Relaxed surfaces of V2MoO8 (Cmm2)

Miller indices refer to the conventional cell with roughly a = 3.7 Å, b = 19.4 Å, c = 4.3 Å. A slab's termination, or an adsorbate's site, needn't be the most stable one. Unless it was free, the lattice is the bulk crystal's, which may come from another functional.

A (001) slab (3 Mo, 24 O and 6 V atoms), relaxed in r2SCAN+rVV10 with the first 11 atoms held:
33
Lattice="3.6408 0 0 -1.8204 9.5722 0 0 0 24.7974" pbc="T T F"
O 1.82 0 11.352
O 0 1.873 11.442
O 1.82 7.699 11.442
O 1.82 4.001 11.505
O 0 5.571 11.505
Mo 0 0 11.749
V 0 3.596 11.846
V 1.82 5.977 11.846
O 0 0 13.445
O 0 3.577 13.43
O 1.82 5.995 13.43
O 1.82 0 6.994
O 0 1.896 7.085
O 1.82 7.676 7.085
O 1.82 4.013 7.237
O 0 5.56 7.237
Mo 0 0 7.51
V 0 3.579 7.65
V 1.82 5.993 7.65
O 0 0 9.181
O 0 3.504 9.218
O 1.82 6.068 9.218
O 1.82 0 15.559
O 0 1.875 15.617
O 1.82 7.697 15.617
O 1.82 4.003 15.801
O 0 5.569 15.801
Mo 0 0 16.031
V 0 3.57 16.151
V 1.82 6.002 16.151
O 0 0 17.689
O 0 3.465 17.709
O 1.82 6.107 17.709

A (131) slab (5 Mo, 40 O and 10 V atoms), relaxed in r2SCAN+rVV10 with the first 23 atoms held:
55
Lattice="5.4549 0 0 -1.81 10.4003 0 0 0 28.4839" pbc="T T F"
O -0.3 1.829 11.821
O -0.619 9.983 12.319
O 2.063 9.999 12.281
V 1.215 6.031 12.425
V 0 3.309 12.742
O 0.915 7.721 12.851
O -0.253 5.216 13.305
O 2.395 5.634 13.406
O 1.18 2.879 13.708
Mo 1.143 9.365 13.772
O 3.986 3.241 13.939
O 2.725 0.769 14.316
O -0.367 8.939 14.776
O 2.406 8.923 14.814
V 4.24 4.971 14.921
V 3.025 2.249 15.237
O 3.94 6.661 15.347
O 2.772 4.156 15.801
O -0.035 4.574 15.901
O 4.205 1.819 16.203
Mo -1.287 8.305 16.267
O 1.557 2.181 16.434
O -1.515 10.109 16.811
O 2.467 0.899 7.361
Mo 2.449 1.42 8.961
O 2.244 3.276 9.017
O 3.392 5.775 8.965
O 1.034 0.725 9.814
O 3.869 0.823 9.758
V 3.707 7.097 10.093
O 3.437 8.857 10.141
V 2.574 4.581 10.208
O -0.356 6.757 10.806
O 2.382 6.435 11.006
O 3.775 4.028 11.075
Mo 5.36 0.028 11.285
O 1.102 4.359 11.336
O 0.02 7.864 17.216
V 1.873 3.841 17.433
O 2.749 7.914 17.413
V 0.535 1.098 17.871
O 1.356 5.445 17.92
O 0.472 3.029 18.415
O 3.078 3.48 18.393
O 1.9 0.73 18.727
O 4.646 0.901 18.891
Mo 2.017 6.946 18.865
O 3.323 6.461 19.801
O 0.988 7.832 19.856
V 3.21 1.38 20.172
V 0.399 3.236 20.236
O 0.637 4.759 20.588
O 1.747 2.274 20.763
O 4.338 2.626 20.837
O 3.308 0.174 21.144
